Relaxed structures from a DFT study of these cases:
- tetrakis(dimethylamido)hafnium adsorbed on hydroxylated wurtzite ZnO(0001), with 5.6 bridging OH per nm²
- the reaction O-H* + Hf(NMe2)4 → O-Hf(NMe2)3* + HNMe2 (Hf(NMe2)4 = tetrakis(dimethylamido)hafnium) on hydroxylated wurtzite ZnO(0001), with 5.6 bridging OH per nm²
- the reaction Hf(NMe2)4 → Hf(NMe2)3* + NMe2* (with further changes of bonds; Hf(NMe2)4 = tetrakis(dimethylamido)hafnium) on hydroxylated wurtzite ZnO(0001), with 5.6 bridging OH per nm²

They can include metastable forms and reference structures, such as a clean host or a free molecule. Learned potentials proposed many of the starting structures, and made any amorphous part.

A slab (H12O54Zn48), relaxed in r2SCAN+rVV10 with the first 54 atoms held:
114
Lattice="11.174 0 0 -5.587 9.677 0 0 0 35" pbc="T T F"
H 0.863 1.576 6
H 6.45 1.576 6
H 0.863 4.802 6
H 6.45 4.801 6
H 0.863 8.027 6
H 6.45 8.027 6
O 0.86 1.577 6.964
O 6.447 1.577 6.964
O 3.672 3.197 6.997
O 9.259 3.197 6.997
O 0.86 4.803 6.964
O 6.447 4.803 6.964
O -1.915 6.423 6.997
O 3.672 6.423 6.997
O 0.86 8.028 6.964
O 6.447 8.029 6.964
O -1.915 9.648 6.997
O 3.672 9.649 6.997
Zn 4.475 1.585 7.592
Zn 10.062 1.585 7.592
Zn 1.898 3.19 7.625
Zn 7.486 3.19 7.625
Zn -1.112 4.81 7.592
Zn 4.475 4.81 7.592
Zn -3.689 6.416 7.625
Zn 1.899 6.416 7.625
Zn -1.112 8.036 7.592
Zn 4.475 8.036 7.592
Zn -3.689 9.642 7.625
Zn 1.898 9.642 7.625
O 4.606 1.587 9.586
O 10.193 1.587 9.586
O 1.751 3.179 9.559
O 7.339 3.179 9.559
O -0.981 4.812 9.586
O 4.606 4.812 9.586
O 1.752 6.405 9.559
O 7.339 6.405 9.559
O -0.981 8.038 9.586
O 4.606 8.038 9.586
O -3.836 9.63 9.559
O 1.751 9.63 9.559
Zn 3.638 3.2 10.166
Zn 9.225 3.2 10.166
Zn -1.949 6.425 10.166
Zn 3.638 6.425 10.166
Zn -1.949 9.651 10.166
Zn 3.638 9.651 10.166
Zn 0.864 1.565 10.272
Zn 6.451 1.565 10.272
Zn 0.864 4.791 10.272
Zn 6.451 4.79 10.272
Zn 0.864 8.016 10.272
Zn 6.451 8.016 10.272
O 3.582 3.193 12.127
O 9.168 3.193 12.127
O -2.006 6.418 12.127
O 3.581 6.419 12.127
O -2.007 9.644 12.127
O 3.581 9.644 12.127
O 0.887 1.575 12.231
O 6.474 1.574 12.23
O 0.887 4.801 12.23
O 6.474 4.801 12.23
O 0.887 8.026 12.23
O 6.474 8.026 12.23
Zn 4.556 1.58 12.676
Zn 10.144 1.58 12.676
Zn -1.03 4.806 12.676
Zn 4.556 4.806 12.676
Zn -1.031 8.032 12.676
Zn 4.556 8.032 12.676
Zn 1.781 3.188 12.957
Zn 7.366 3.188 12.957
Zn 1.78 6.414 12.958
Zn 7.367 6.414 12.958
Zn -3.808 9.639 12.959
Zn 1.78 9.638 12.959
O 4.533 1.578 14.602
O 10.12 1.578 14.602
O -1.054 4.804 14.602
O 4.534 4.805 14.601
O -1.055 8.031 14.601
O 4.533 8.03 14.601
O 1.798 3.191 14.965
O 7.384 3.189 14.967
O 1.796 6.416 14.966
O 7.383 6.415 14.966
O -3.792 9.642 14.969
O 1.796 9.64 14.967
Zn 3.715 3.192 15.308
Zn 9.301 3.191 15.305
Zn -1.874 6.418 15.305
Zn 3.713 6.417 15.306
Zn -1.874 9.643 15.307
Zn 3.713 9.642 15.31
Zn 0.674 1.579 15.566
Zn 6.262 1.576 15.565
Zn 0.675 4.803 15.566
Zn 6.262 4.803 15.566
Zn 0.673 8.028 15.57
Zn 6.26 8.028 15.567
O -0.308 3.19 16.695
O 5.274 3.193 16.697
O -0.31 6.42 16.697
O 5.275 6.418 16.698
O -0.312 9.642 16.697
O 5.27 9.641 16.699
H -0.439 3.188 17.647
H 5.141 3.199 17.649
H -0.442 6.425 17.648
H 5.143 6.422 17.649
H -0.443 9.643 17.649
H 5.135 9.638 17.65

A slab (C8H36HfN4O54Zn48), relaxed in r2SCAN+rVV10 with the first 54 atoms held:
151
Lattice="11.174 0 0 -5.587 9.677 0 0 0 35" pbc="T T F"
H 0.863 1.576 6
H 6.45 1.576 6
H 0.863 4.802 6
H 6.45 4.802 6
H 0.863 8.027 6
H 6.45 8.027 6
O 0.86 1.577 6.964
O 6.447 1.577 6.964
O 3.672 3.197 6.997
O 9.259 3.197 6.997
O 0.86 4.803 6.964
O 6.447 4.803 6.964
O -1.915 6.423 6.997
O 3.672 6.423 6.997
O 0.86 8.028 6.964
O 6.447 8.029 6.964
O -1.915 9.648 6.997
O 3.672 9.648 6.997
Zn 4.475 1.585 7.592
Zn 10.062 1.585 7.592
Zn 1.898 3.19 7.626
Zn 7.486 3.19 7.626
Zn -1.112 4.81 7.592
Zn 4.475 4.81 7.592
Zn -3.688 6.416 7.626
Zn 1.898 6.416 7.626
Zn -1.112 8.036 7.592
Zn 4.475 8.036 7.592
Zn -3.688 9.642 7.626
Zn 1.898 9.642 7.626
O 4.606 1.587 9.586
O 10.193 1.587 9.586
O 1.752 3.179 9.559
O 7.339 3.179 9.559
O -0.981 4.812 9.586
O 4.606 4.812 9.586
O 1.752 6.405 9.559
O 7.339 6.405 9.559
O -0.981 8.038 9.586
O 4.606 8.038 9.586
O -3.836 9.63 9.559
O 1.752 9.63 9.559
Zn 3.638 3.2 10.166
Zn 9.225 3.2 10.166
Zn -1.949 6.425 10.166
Zn 3.638 6.425 10.166
Zn -1.949 9.651 10.166
Zn 3.638 9.651 10.166
Zn 0.864 1.565 10.272
Zn 6.451 1.565 10.272
Zn 0.864 4.791 10.272
Zn 6.451 4.79 10.272
Zn 0.864 8.016 10.272
Zn 6.451 8.016 10.272
O 3.63 3.154 12.115
O 3.614 6.366 12.138
O -1.984 6.457 12.135
O 3.631 9.638 12.121
O 0.831 1.542 12.176
O 6.481 1.612 12.232
O 9.17 3.239 12.171
O 0.814 4.8 12.221
O 0.9 8.006 12.242
O 6.452 8.013 12.21
O -1.959 9.66 12.151
O 6.482 4.813 12.258
Zn 10.127 1.606 12.727
Zn 4.571 4.752 12.739
Zn 4.553 8.006 12.707
Zn 4.591 1.58 12.808
Zn 1.778 3.15 12.761
Zn -1.079 4.86 12.809
Zn -1.02 8.04 12.759
Zn 1.803 6.36 12.886
Zn 7.396 6.447 12.945
Zn -3.815 9.642 12.867
Zn 1.812 9.665 12.851
Zn 7.369 3.202 13.006
O 4.484 7.936 14.641
O 10.079 1.632 14.652
O 1.727 3.087 14.67
O 4.546 4.623 14.684
O -0.937 8.076 14.71
O 4.657 1.573 14.759
O -1.123 4.993 14.783
O -3.852 9.657 14.809
O 1.877 9.656 14.819
O 1.817 6.232 14.916
O 7.399 6.527 14.932
O 7.357 3.25 15.073
Zn 0.937 7.987 15.245
Zn 0.73 4.606 15.308
Zn -1.965 9.649 15.278
Zn 3.773 9.632 15.307
Zn 3.563 3.098 15.402
Zn -1.867 3.259 15.388
Zn 6.344 4.929 15.439
Zn 3.735 6.287 15.357
Zn 6.275 8.082 15.518
Zn 6.415 1.477 15.633
Zn 0.732 1.576 15.586
Zn -1.898 6.626 15.653
O -0.192 3.208 16.633
O 5.259 6.197 16.712
O 5.364 9.583 16.658
O 2.91 2.55 17.131
O 3.689 0.105 17.212
O 1.091 8.001 17.187
H 3.4 1.056 17.363
H 1.304 7.123 17.515
N 6.483 1.102 17.648
H -0.161 3.263 17.592
H 5.253 9.535 17.612
H 2.684 9.661 17.588
H 8.524 1.751 17.651
H 5.15 6.071 17.658
N -1.684 7.037 17.661
H -3.515 8.088 17.786
H 2.802 3.166 17.859
H 6.642 3.218 17.88
H -0.122 5.625 17.912
C 7.895 0.917 18.01
H -1.746 4.93 18.005
H 7.507 6.332 18.045
H 4.995 2.551 18.05
C -3.034 7.212 18.227
C 6.048 2.369 18.267
C -1.141 5.813 18.266
Hf -0.41 8.959 18.377
H 2.315 0.445 19.128
H 8.028 0.868 19.101
H 2.541 7.764 19.069
H -2.993 7.366 19.316
H 6.183 2.354 19.355
H -1.108 5.878 19.359
H 1.936 6.224 19.734
C 1.94 7.327 19.869
N 0.605 7.884 19.912
N 4.253 0.307 19.952
C 2.879 0.765 20.004
H 2.816 1.866 20.061
H 2.479 7.505 20.813
H 2.366 0.381 20.902
C -0.02 7.433 21.14
H 5.97 0.445 21.156
C 4.924 0.756 21.154
H 4.89 1.855 21.239
H -0.02 6.332 21.212
H -1.053 7.775 21.199
H 0.512 7.796 22.034
H 4.451 0.361 22.068

A slab (C8H36HfN4O54Zn48), relaxed in r2SCAN+rVV10 with the first 54 atoms held:
151
Lattice="11.174 0 0 -5.587 9.677 0 0 0 35" pbc="T T F"
H 0.863 1.576 6
H 6.45 1.576 6
H 0.863 4.802 6
H 6.45 4.802 6
H 0.863 8.027 6
H 6.45 8.027 6
O 0.86 1.577 6.964
O 6.447 1.577 6.964
O 3.672 3.197 6.997
O 9.259 3.197 6.997
O 0.86 4.803 6.964
O 6.447 4.803 6.964
O -1.915 6.423 6.997
O 3.672 6.423 6.997
O 0.86 8.028 6.964
O 6.447 8.029 6.964
O -1.915 9.648 6.997
O 3.672 9.648 6.997
Zn 4.475 1.585 7.592
Zn 10.062 1.585 7.592
Zn 1.898 3.19 7.626
Zn 7.486 3.19 7.626
Zn -1.112 4.81 7.592
Zn 4.475 4.81 7.592
Zn -3.688 6.416 7.626
Zn 1.898 6.416 7.626
Zn -1.112 8.036 7.592
Zn 4.475 8.036 7.592
Zn -3.688 9.642 7.626
Zn 1.898 9.642 7.626
O 4.606 1.587 9.586
O 10.193 1.587 9.586
O 1.752 3.179 9.559
O 7.339 3.179 9.559
O -0.981 4.812 9.586
O 4.606 4.812 9.586
O 1.752 6.405 9.559
O 7.339 6.405 9.559
O -0.981 8.038 9.586
O 4.606 8.038 9.586
O -3.836 9.63 9.559
O 1.752 9.63 9.559
Zn 3.638 3.2 10.166
Zn 9.225 3.2 10.166
Zn -1.949 6.425 10.166
Zn 3.638 6.425 10.166
Zn -1.949 9.651 10.166
Zn 3.638 9.651 10.166
Zn 0.864 1.565 10.272
Zn 6.451 1.565 10.272
Zn 0.864 4.791 10.272
Zn 6.451 4.79 10.272
Zn 0.864 8.016 10.272
Zn 6.451 8.016 10.272
O 9.203 0.01 12.121
O 9.205 3.15 12.123
O -1.99 6.393 12.134
O 3.597 6.442 12.134
O -1.997 9.628 12.147
O 0.914 1.578 12.241
O 6.408 1.58 12.199
O 3.583 3.211 12.151
O 0.903 4.822 12.241
O 6.45 4.787 12.234
O 0.863 8.031 12.231
O 6.488 8.001 12.237
Zn 4.52 1.583 12.736
Zn -1.022 4.773 12.674
Zn 4.539 4.824 12.722
Zn -1.048 8.012 12.717
Zn 4.564 8.063 12.672
Zn 10.193 1.579 12.785
Zn 1.787 9.676 12.843
Zn 7.383 3.15 12.861
Zn 1.8 6.445 12.931
Zn 7.384 6.378 12.925
Zn 1.778 3.198 12.971
Zn -3.806 9.628 12.952
O -1.029 4.695 14.593
O 4.558 8.143 14.591
O -0.895 1.57 14.728
O 4.439 1.584 14.676
O 4.508 4.9 14.676
O -1.079 7.938 14.669
O 7.361 0.066 14.796
O 7.388 3.089 14.82
O 1.77 3.283 14.999
O 7.394 6.281 14.968
O 1.811 6.547 14.976
O -3.808 9.539 14.962
Zn 9.225 0.033 15.336
Zn 9.256 3.12 15.357
Zn 3.7 3.248 15.373
Zn 6.335 4.648 15.384
Zn 0.735 4.925 15.425
Zn -1.849 6.29 15.372
Zn 3.746 6.552 15.382
Zn 6.331 7.911 15.412
Zn 0.746 8.181 15.38
Zn -1.884 9.591 15.364
Zn 6.253 1.578 15.592
Zn 0.826 1.562 15.668
O 5.373 3.276 16.638
O -0.214 9.561 16.637
O -0.5 5.824 16.835
O 5.1 7.053 16.837
O -1.338 3.162 17.227
O 4.038 9.633 17.244
H -1.11 4.091 17.407
H 4.449 8.755 17.361
H 2.702 0.134 17.516
H 5.43 3.273 17.599
H -0.243 6.409 17.554
H 5.359 6.522 17.597
H -0.173 9.578 17.599
N 1.033 1.466 17.656
H 2.896 2.515 17.657
H 1.445 3.534 17.766
H -4.466 9.033 17.799
C 1.726 0.237 18.033
C 1.875 2.581 18.084
Hf 9.978 1.548 18.647
H 1.848 9.219 18.814
N 7.843 1.596 18.881
H 7.664 3.687 18.917
H 0.093 4.547 18.995
H 1.945 0.209 19.106
H 1.992 2.611 19.176
H 6.137 2.802 19.208
H 6.039 0.563 19.26
H 3.715 8.186 19.268
C 7.133 0.436 19.366
C 7.229 2.802 19.388
H 5.306 7.655 19.852
N 10.52 0.056 20.032
C -0.303 4.358 19.993
C 4.473 8.362 20.032
N -0.839 3.025 20.114
H -1.069 5.127 20.198
H 7.299 0.239 20.44
H 7.333 2.918 20.48
H 0.516 4.538 20.711
H 4.036 8.077 21.003
H -4.461 9.145 21.012
C 0.315 0.211 21.095
H 0.761 1.205 21.076
C -1.314 2.841 21.471
H 9.374 1.871 21.588
H -2.037 3.624 21.749
H 11.039 0.061 22.09
H -0.495 2.899 22.207

A slab (C8H36HfN4O54Zn48), relaxed in r2SCAN+rVV10 with the first 54 atoms held:
151
Lattice="11.174 0 0 -5.587 9.677 0 0 0 35" pbc="T T F"
H 0.863 1.576 6
H 6.45 1.576 6
H 0.863 4.802 6
H 6.45 4.802 6
H 0.863 8.027 6
H 6.45 8.027 6
O 0.86 1.577 6.964
O 6.447 1.577 6.964
O 3.672 3.197 6.997
O 9.259 3.197 6.997
O 0.86 4.803 6.964
O 6.447 4.803 6.964
O -1.915 6.423 6.997
O 3.672 6.423 6.997
O 0.86 8.028 6.964
O 6.447 8.029 6.964
O -1.915 9.648 6.997
O 3.672 9.648 6.997
Zn 4.475 1.585 7.592
Zn 10.062 1.585 7.592
Zn 1.898 3.19 7.626
Zn 7.486 3.19 7.626
Zn -1.112 4.81 7.592
Zn 4.475 4.81 7.592
Zn -3.688 6.416 7.626
Zn 1.898 6.416 7.626
Zn -1.112 8.036 7.592
Zn 4.475 8.036 7.592
Zn -3.688 9.642 7.626
Zn 1.898 9.642 7.626
O 4.606 1.587 9.586
O 10.193 1.587 9.586
O 1.752 3.179 9.559
O 7.339 3.179 9.559
O -0.981 4.812 9.586
O 4.606 4.812 9.586
O 1.752 6.405 9.559
O 7.339 6.405 9.559
O -0.981 8.038 9.586
O 4.606 8.038 9.586
O -3.836 9.63 9.559
O 1.752 9.63 9.559
Zn 3.638 3.2 10.166
Zn 9.225 3.2 10.166
Zn -1.949 6.425 10.166
Zn 3.638 6.425 10.166
Zn -1.949 9.651 10.166
Zn 3.638 9.651 10.166
Zn 0.864 1.565 10.272
Zn 6.451 1.565 10.272
Zn 0.864 4.791 10.272
Zn 6.451 4.79 10.272
Zn 0.864 8.016 10.272
Zn 6.451 8.016 10.272
O 3.564 3.135 12.116
O 9.194 3.223 12.142
O -1.976 6.425 12.146
O 3.611 6.385 12.116
O -1.963 9.562 12.132
O 3.59 9.627 12.134
O 0.878 1.6 12.215
O 6.476 1.617 12.227
O 0.859 4.799 12.248
O 6.474 4.819 12.221
O 0.888 8.046 12.231
O 6.441 8.062 12.225
Zn 4.548 4.747 12.648
Zn 4.549 1.533 12.667
Zn 10.14 1.583 12.668
Zn 4.535 8.004 12.716
Zn -1.042 4.828 12.808
Zn -0.993 7.986 12.835
Zn 1.807 0.001 12.881
Zn 7.392 3.224 12.933
Zn 1.798 6.422 12.89
Zn 7.379 6.451 12.887
Zn 1.775 9.67 12.919
Zn 1.779 3.193 12.968
O 4.535 1.392 14.578
O 10.088 1.555 14.586
O 4.528 4.586 14.554
O 4.478 7.921 14.668
O -1.089 4.855 14.764
O -0.886 7.884 14.792
O 1.812 0.054 14.861
O 7.369 0.091 14.92
O 1.877 6.425 14.858
O 7.288 6.525 14.865
O 1.774 3.198 14.984
O 7.388 3.291 14.966
Zn 3.752 6.218 15.345
Zn 6.301 8.181 15.34
Zn 3.705 9.613 15.298
Zn 6.284 1.699 15.418
Zn 3.703 3.006 15.376
Zn 9.316 3.17 15.393
Zn 6.287 4.898 15.391
Zn -1.887 9.497 15.354
Zn 0.785 4.876 15.458
Zn 0.641 1.611 15.581
Zn -1.986 6.427 15.577
Zn 0.952 8.051 15.576
O 5.315 9.566 16.639
O 5.009 2.477 16.842
O 4.986 5.576 16.817
O -0.471 2.934 16.855
O 0.228 5.769 17.175
O -1.267 9.18 17.205
H 5.24 3.228 17.401
H 6.684 7.142 17.42
H 8.231 0.291 17.496
H 3.499 7.776 17.475
H 4.492 0.376 17.584
H -0.726 2.449 17.646
H 7.467 4.916 17.599
H -0.119 4.952 17.565
H 5.166 6.069 17.621
N -2.438 6.631 17.584
N 1.423 8.219 17.581
H -3.374 8.525 17.567
H 5.248 9.458 17.592
H 6.5 0.6 17.749
H 2.427 6.363 17.661
H -1.99 4.573 17.876
C -3.569 7.506 17.896
C 2.58 7.4 17.953
C 1.727 9.593 17.989
C -2.785 5.291 18.079
Hf -0.514 7.461 18.395
H 2.755 7.423 19.04
H -3.767 7.534 18.98
H 1.349 4.926 19.136
H 1.903 9.655 19.07
H 3.156 0.257 19.227
H -2.971 5.295 19.16
H 4.435 1.278 19.908
H 0.103 3.954 19.941
N -0.26 6.05 19.92
N -0.752 8.863 19.931
C 3.919 0.306 20.004
C 0.644 4.918 19.967
H 1.227 4.916 20.902
H 3.399 0.327 20.975
H 6.259 0.173 21.145
C -1.077 6.026 21.117
H -1.787 6.854 21.121
H 0.83 8.081 21.074
C 0.111 8.902 21.095
H -1.645 5.084 21.192
H -0.47 6.096 22.034
H -0.458 8.828 22.036

A slab (C8H36HfN4O54Zn48), relaxed in r2SCAN+rVV10 with the first 54 atoms held:
151
Lattice="11.174 0 0 -5.587 9.677 0 0 0 35" pbc="T T F"
H 0.863 1.576 6
H 6.45 1.576 6
H 0.863 4.802 6
H 6.45 4.802 6
H 0.863 8.027 6
H 6.45 8.027 6
O 0.86 1.577 6.964
O 6.447 1.577 6.964
O 3.672 3.197 6.997
O 9.259 3.197 6.997
O 0.86 4.803 6.964
O 6.447 4.803 6.964
O -1.915 6.423 6.997
O 3.672 6.423 6.997
O 0.86 8.028 6.964
O 6.447 8.029 6.964
O -1.915 9.648 6.997
O 3.672 9.648 6.997
Zn 4.475 1.585 7.592
Zn 10.062 1.585 7.592
Zn 1.898 3.19 7.626
Zn 7.486 3.19 7.626
Zn -1.112 4.81 7.592
Zn 4.475 4.81 7.592
Zn -3.688 6.416 7.626
Zn 1.898 6.416 7.626
Zn -1.112 8.036 7.592
Zn 4.475 8.036 7.592
Zn -3.688 9.642 7.626
Zn 1.898 9.642 7.626
O 4.606 1.587 9.586
O 10.193 1.587 9.586
O 1.752 3.179 9.559
O 7.339 3.179 9.559
O -0.981 4.812 9.586
O 4.606 4.812 9.586
O 1.752 6.405 9.559
O 7.339 6.405 9.559
O -0.981 8.038 9.586
O 4.606 8.038 9.586
O -3.836 9.63 9.559
O 1.752 9.63 9.559
Zn 3.638 3.2 10.166
Zn 9.225 3.2 10.166
Zn -1.949 6.425 10.166
Zn 3.638 6.425 10.166
Zn -1.949 9.651 10.166
Zn 3.638 9.651 10.166
Zn 0.864 1.565 10.272
Zn 6.451 1.565 10.272
Zn 0.864 4.791 10.272
Zn 6.451 4.79 10.272
Zn 0.864 8.016 10.272
Zn 6.451 8.016 10.272
O 3.613 3.159 12.117
O 9.2 3.199 12.143
O -1.967 6.339 12.135
O 3.589 6.408 12.129
O -2.023 9.589 12.12
O 3.608 9.676 12.142
O 0.858 1.57 12.248
O 6.471 1.594 12.223
O 0.887 4.82 12.229
O 6.446 4.838 12.217
O 6.468 8.046 12.217
O 0.885 8.069 12.23
Zn 4.548 1.521 12.657
Zn 4.542 4.786 12.699
Zn -1.041 7.983 12.671
Zn 4.556 8.036 12.67
Zn 10.131 1.605 12.813
Zn -0.995 4.761 12.833
Zn 7.393 -0.001 12.929
Zn 1.796 3.195 12.883
Zn 7.38 3.231 12.884
Zn 1.776 6.442 12.913
Zn 7.39 6.445 12.9
Zn -3.812 9.641 12.97
O 4.525 1.364 14.573
O 4.484 4.716 14.64
O -1.055 7.848 14.589
O 4.503 8.013 14.587
O 10.087 1.634 14.769
O -0.883 4.659 14.788
O 1.875 3.198 14.852
O 7.297 3.303 14.854
O 1.784 6.537 14.914
O 7.394 6.49 14.877
O 7.389 0.066 14.965
O -3.814 9.645 14.99
Zn 3.754 3.024 15.308
Zn 3.71 6.389 15.29
Zn 6.298 1.675 15.386
Zn 6.29 4.926 15.401
Zn -1.892 6.265 15.36
Zn 0.709 8.14 15.402
Zn -1.885 9.457 15.366
Zn 3.734 9.625 15.397
Zn 0.786 1.651 15.458
Zn 9.182 3.209 15.582
Zn 0.95 4.825 15.576
Zn 6.229 8.049 15.589
O 5.31 6.335 16.643
O 5.157 2.708 16.736
O -0.552 8.921 16.84
O 5.115 9.377 16.861
O 0.248 2.527 17.188
O -1.237 5.947 17.2
H 3.518 4.522 17.477
H 2.669 6.721 17.49
H -0.257 9.532 17.522
H -0.113 1.712 17.568
H 7.471 1.709 17.621
H 4.893 2.375 17.598
N 8.756 3.409 17.588
H 6.685 3.899 17.609
N 1.44 4.978 17.577
H 7.803 5.3 17.555
H 5.238 6.187 17.59
H -1.056 6.821 17.571
H 4.853 8.883 17.644
H 2.429 3.12 17.651
H 0.94 7.037 17.748
H 9.189 1.345 17.867
C 2.595 4.155 17.949
C 7.643 4.3 17.957
C 1.753 6.35 17.985
C 8.406 2.072 18.086
Hf -0.496 4.227 18.398
H 2.765 4.173 19.037
H 7.566 4.397 19.052
H 1.933 6.41 19.066
H 1.333 1.669 19.154
H 8.24 2.074 19.171
H -2.365 6.743 19.223
N -0.256 2.823 19.933
N -0.705 5.643 19.93
H -1.06 7.743 19.89
H 0.065 0.72 19.95
C 0.624 1.673 19.982
C -1.597 6.782 19.997
H 1.202 1.656 20.92
H -2.112 6.826 20.97
C -1.071 2.819 21.132
H -1.764 3.662 21.136
H 0.867 4.84 21.072
C 0.162 5.674 21.09
H 0.741 6.612 21.133
H 9.516 1.889 21.211
H -0.46 2.878 22.047
H -0.404 5.618 22.033

A slab (C8H36HfN4O54Zn48), relaxed in r2SCAN+rVV10 with the first 54 atoms held:
151
Lattice="11.174 0 0 -5.587 9.677 0 0 0 35" pbc="T T F"
H 0.863 1.576 6
H 6.45 1.576 6
H 0.863 4.802 6
H 6.45 4.802 6
H 0.863 8.027 6
H 6.45 8.027 6
O 0.86 1.577 6.964
O 6.447 1.577 6.964
O 3.672 3.197 6.997
O 9.259 3.197 6.997
O 0.86 4.803 6.964
O 6.447 4.803 6.964
O -1.915 6.423 6.997
O 3.672 6.423 6.997
O 0.86 8.028 6.964
O 6.447 8.029 6.964
O -1.915 9.648 6.997
O 3.672 9.648 6.997
Zn 4.475 1.585 7.592
Zn 10.062 1.585 7.592
Zn 1.898 3.19 7.626
Zn 7.486 3.19 7.626
Zn -1.112 4.81 7.592
Zn 4.475 4.81 7.592
Zn -3.688 6.416 7.626
Zn 1.898 6.416 7.626
Zn -1.112 8.036 7.592
Zn 4.475 8.036 7.592
Zn -3.688 9.642 7.626
Zn 1.898 9.642 7.626
O 4.606 1.587 9.586
O 10.193 1.587 9.586
O 1.752 3.179 9.559
O 7.339 3.179 9.559
O -0.981 4.812 9.586
O 4.606 4.812 9.586
O 1.752 6.405 9.559
O 7.339 6.405 9.559
O -0.981 8.038 9.586
O 4.606 8.038 9.586
O -3.836 9.63 9.559
O 1.752 9.63 9.559
Zn 3.638 3.2 10.166
Zn 9.225 3.2 10.166
Zn -1.949 6.425 10.166
Zn 3.638 6.425 10.166
Zn -1.949 9.651 10.166
Zn 3.638 9.651 10.166
Zn 0.864 1.565 10.272
Zn 6.451 1.565 10.272
Zn 0.864 4.791 10.272
Zn 6.451 4.79 10.272
Zn 0.864 8.016 10.272
Zn 6.451 8.016 10.272
O 3.571 3.2 12.139
O 9.179 3.157 12.129
O -1.977 6.393 12.123
O 3.61 6.452 12.143
O -2.002 9.622 12.138
O 3.619 9.673 12.134
O 0.902 1.573 12.242
O 6.421 1.601 12.204
O 0.908 4.818 12.24
O 6.45 4.79 12.216
O 0.868 8.034 12.228
O 6.474 8.004 12.243
Zn 4.524 1.578 12.708
Zn -1.022 4.769 12.671
Zn 4.546 4.808 12.702
Zn -1.045 8.012 12.709
Zn 4.566 8.065 12.728
Zn 7.368 0.007 12.841
Zn 10.177 1.591 12.775
Zn 7.363 3.183 12.924
Zn 1.804 6.444 12.918
Zn 7.392 6.37 12.904
Zn 1.775 3.189 12.972
Zn -3.807 9.628 12.953
O 4.435 1.551 14.638
O -1.004 4.696 14.587
O 4.486 4.836 14.633
O 10.239 1.591 14.718
O -1.061 7.944 14.658
O 4.567 8.137 14.684
O 7.336 0.07 14.797
O 7.34 3.169 14.888
O 7.448 6.285 14.897
O 1.751 3.246 15.006
O 1.828 6.544 14.965
O -3.807 9.536 14.964
Zn 9.22 0.049 15.331
Zn -1.829 6.291 15.348
Zn 3.759 6.485 15.345
Zn 3.681 3.203 15.358
Zn 9.222 3.151 15.373
Zn 0.759 4.914 15.408
Zn 6.382 7.866 15.393
Zn 0.745 8.171 15.373
Zn -1.88 9.581 15.354
Zn 6.229 1.604 15.555
Zn 6.258 4.745 15.574
Zn 0.779 1.546 15.66
O 5.274 3.175 16.657
O 5.382 6.464 16.66
O -0.225 9.557 16.67
O -0.44 5.877 16.81
O -1.27 3.319 17.195
O 9.239 0.356 17.259
H -0.961 4.243 17.289
H 2.869 2.065 17.531
N 0.864 1.326 17.648
H 5.23 3.147 17.618
H -0.184 6.417 17.563
H 5.329 6.516 17.619
H -3.304 9.394 17.584
H -0.283 9.6 17.63
H -5.02 8.917 17.68
H 2.865 9.641 17.654
H 1.617 3.289 17.884
C -4.288 9.658 18.018
C 1.918 2.254 18.07
H 8.09 4.437 18.476
Hf 9.904 1.839 18.733
H 4.378 8.244 18.724
H 6.432 3.953 18.85
H 2.146 2.159 19.137
N 7.903 2.447 19.111
H -4.196 9.548 19.107
H 5.931 1.679 19.161
C 7.487 3.825 19.153
H -1.11 4.88 19.395
H 7.212 0.555 19.688
C 6.898 1.603 19.701
C 4.249 8.447 19.789
H 0.589 5.009 19.893
N 9.807 0.19 20.039
N -0.268 3.08 20.093
C -0.377 4.52 20.119
H 3.314 7.955 20.116
H 7.559 4.267 20.162
H 5.064 7.941 20.335
H 6.674 1.859 20.751
H 1.633 3.136 21.029
H 0.799 1.568 21.085
C 0.648 2.649 21.123
H -0.687 4.888 21.111
C 9.518 0.42 21.443
H 9.426 1.487 21.651
H 2.985 9.614 21.739
H 10.3 0.01 22.103
H 0.276 2.9 22.13
